Relaxed surfaces of NaBa3O (P63/mmc)

Miller indices refer to the conventional cell with roughly a = 8.4 Å, c = 7.0 Å. A slab's termination, or an adsorbate's site, needn't be the most stable one. Unless it was free, the lattice is the bulk crystal's, which may come from another functional.

A (10-10) slab (12 Ba, 4 Na and 4 O atoms), relaxed in RPBE with the first 11 atoms held:
20
Lattice="6.8819 0 0 0 8.6079 0 0 0 30.7093" pbc="T T F"
Na 5.161 0 11.494
Na 1.72 4.304 13.979
Ba 1.72 0 14.246
Ba 5.161 1.921 15.355
Ba 5.161 6.687 15.355
O 0 0 16.464
O 3.441 0 16.464
Ba 1.72 1.921 17.572
Ba 1.72 6.687 17.572
Ba 5.161 0 18.681
Na 5.161 4.304 18.948
Ba 5.161 3.218 7.796
Ba 1.72 5.849 9.027
O 3.443 4.022 9.408
O 6.88 4.022 9.408
Ba 1.72 2.239 10.129
Ba 5.161 4.528 11.285
Na 1.72 7.793 21.267
Ba 1.72 3.322 21.665
Ba 5.161 6.365 22.697

A (10-10) slab (12 Ba, 4 Na and 4 O atoms), relaxed in RPBE with the first 11 atoms held:
20
Lattice="6.8819 0 0 0 8.6079 0 0 0 30.7093" pbc="T T F"
Ba 5.161 6.365 6.762
Ba 1.72 3.322 7.795
Na 1.72 7.793 8.193
Na 5.161 4.304 10.511
Ba 5.161 0 10.778
Ba 1.72 1.921 11.887
Ba 1.72 6.687 11.887
O 0 0 12.996
O 3.441 0 12.996
Ba 5.161 1.921 14.105
Ba 5.161 6.687 14.105
Ba 1.72 8.545 15.292
Na 1.72 4.281 15.389
Na 5.161 0.259 17.989
Ba 5.161 4.782 18.176
Ba 1.72 2.47 19.29
O 3.443 4.244 20.042
O 6.88 4.244 20.042
Ba 1.72 6.062 20.458
Ba 5.161 3.408 21.639
